Relaxed structures: P-6m2 WN(10-10) on I41md NbP(001)

5 cells of WN(10-10) on 4 of NbP(001), with [2-423] along [010]; the film is strained by +4.8% and +3.3% in the plane and −2.5% along its normal. The learned potential PET-MAD placed the film on the substrate, for up to three pairs of terminations. DFT then relaxed up to 6 Å on each side of the interface, with the rest of the substrate held and the rest of the film rigid, and the same atoms of each slab alone.

The interface (25 N, 20 Nb, 20 P and 25 W atoms), relaxed in r2SCAN+rVV10:
90
Lattice="6.6686 0 0 0 6.6686 0 0 0 38.4" pbc="T T F"
P 1.668 1.659 7.032
P 5.002 1.659 7.032
P 1.668 4.993 7.032
P 5.002 4.993 7.032
Nb 0.003 3.326 7.915
Nb 3.338 3.326 7.915
Nb 0.003 6.66 7.915
Nb 3.338 6.66 7.915
P 0.002 1.66 9.852
P 3.336 1.66 9.852
P 0.002 4.994 9.852
P 3.336 4.994 9.852
Nb 1.668 3.328 10.818
Nb 5.003 3.328 10.818
Nb 1.668 6.662 10.818
Nb 5.003 6.662 10.818
P 0 0 12.708
P 3.334 0 12.708
P 0 3.334 12.708
P 3.334 3.334 12.708
Nb 1.667 1.667 13.651
Nb 5.002 1.667 13.651
Nb 1.667 5.002 13.651
Nb 5.002 5.002 13.651
P 1.67 0 15.563
P 5.009 0.001 15.552
P 1.674 3.337 15.552
P 5.001 3.339 15.567
Nb 0 1.67 16.501
Nb 3.34 1.665 16.505
Nb 0.003 5.002 16.513
Nb 3.342 5.008 16.515
P 5.01 1.613 18.416
P 1.648 1.744 18.388
P 1.677 4.921 18.411
P 5.013 5.096 18.427
Nb 3.159 0.014 19.32
Nb 6.61 3.313 19.328
Nb 0.085 0.025 19.439
Nb 3.466 3.345 19.459
N 1.666 6.191 21.123
N 3.159 1.947 21.181
N 4.129 4.53 21.245
N 5.762 0.491 21.294
N 0.388 3.29 21.34
W 5.027 2.667 21.943
W 0.975 1.3 21.994
W 2.371 3.863 22.042
W 6.431 5.259 21.997
W 3.728 6.611 22.012
N 4.42 1.296 23.598
N 1.728 2.589 23.641
N 5.665 3.919 23.614
N 2.995 5.256 23.611
N 0.397 6.604 23.631
W 2.4 0.598 24.345
W 5.043 5.933 24.342
W 6.392 1.917 24.381
W 3.694 3.276 24.406
W 1.015 4.622 24.386
N 5.708 0.609 25.985
N 3.041 1.943 25.985
N 0.373 3.276 25.985
N 4.374 4.61 25.985
N 1.707 5.944 25.985
W 1.041 1.279 26.77
W 5.043 2.612 26.77
W 2.375 3.946 26.77
W 6.376 5.28 26.77
W 3.709 6.614 26.77
N 4.379 1.276 28.366
N 1.711 2.61 28.366
N 5.712 3.944 28.366
N 3.045 5.278 28.366
N 0.377 6.611 28.366
W 2.387 0.628 29.212
W 6.388 1.961 29.212
W 3.721 3.295 29.212
W 1.054 4.629 29.212
W 5.055 5.963 29.212
N 5.719 0.624 30.831
N 3.052 1.958 30.831
N 0.385 3.292 30.831
N 4.386 4.625 30.831
N 1.718 5.959 30.831
W 1.049 1.288 31.447
W 5.05 2.621 31.447
W 2.382 3.955 31.447
W 6.384 5.289 31.447
W 3.716 6.622 31.447

The strained slab of P-6m2 WN(10-10) alone (25 N and 25 W atoms), relaxed in r2SCAN+rVV10:
50
Lattice="6.6686 0 0 0 6.6686 0 0 0 24" pbc="T T F"
N 5.705 0.606 6.931
N 3.038 1.943 6.932
N 0.371 3.277 6.932
N 4.372 4.609 6.932
N 1.704 5.942 6.932
W 1.042 1.276 7.601
W 5.04 2.611 7.602
W 2.373 3.943 7.602
W 6.377 5.278 7.602
W 3.711 6.609 7.602
N 4.38 1.282 9.231
N 1.711 2.615 9.231
N 5.712 3.949 9.231
N 3.045 5.282 9.231
N 0.379 6.619 9.231
W 2.376 0.603 9.965
W 6.376 1.937 9.965
W 3.709 3.27 9.965
W 1.04 4.605 9.965
W 5.042 5.938 9.964
N 5.709 0.608 11.593
N 3.042 1.942 11.593
N 0.374 3.276 11.593
N 4.375 4.609 11.593
N 1.708 5.943 11.593
W 1.042 1.278 12.378
W 5.043 2.612 12.378
W 2.376 3.946 12.378
W 6.377 5.279 12.378
W 3.71 6.613 12.378
N 4.38 1.276 13.974
N 1.712 2.61 13.974
N 5.713 3.943 13.974
N 3.046 5.277 13.974
N 0.379 6.611 13.974
W 2.388 0.627 14.82
W 6.389 1.961 14.82
W 3.722 3.294 14.82
W 1.055 4.628 14.82
W 5.056 5.962 14.82
N 5.72 0.623 16.439
N 3.053 1.957 16.439
N 0.386 3.291 16.439
N 4.387 4.625 16.439
N 1.719 5.958 16.439
W 1.05 1.287 17.055
W 5.051 2.62 17.055
W 2.384 3.954 17.055
W 6.385 5.288 17.055
W 3.717 6.622 17.055
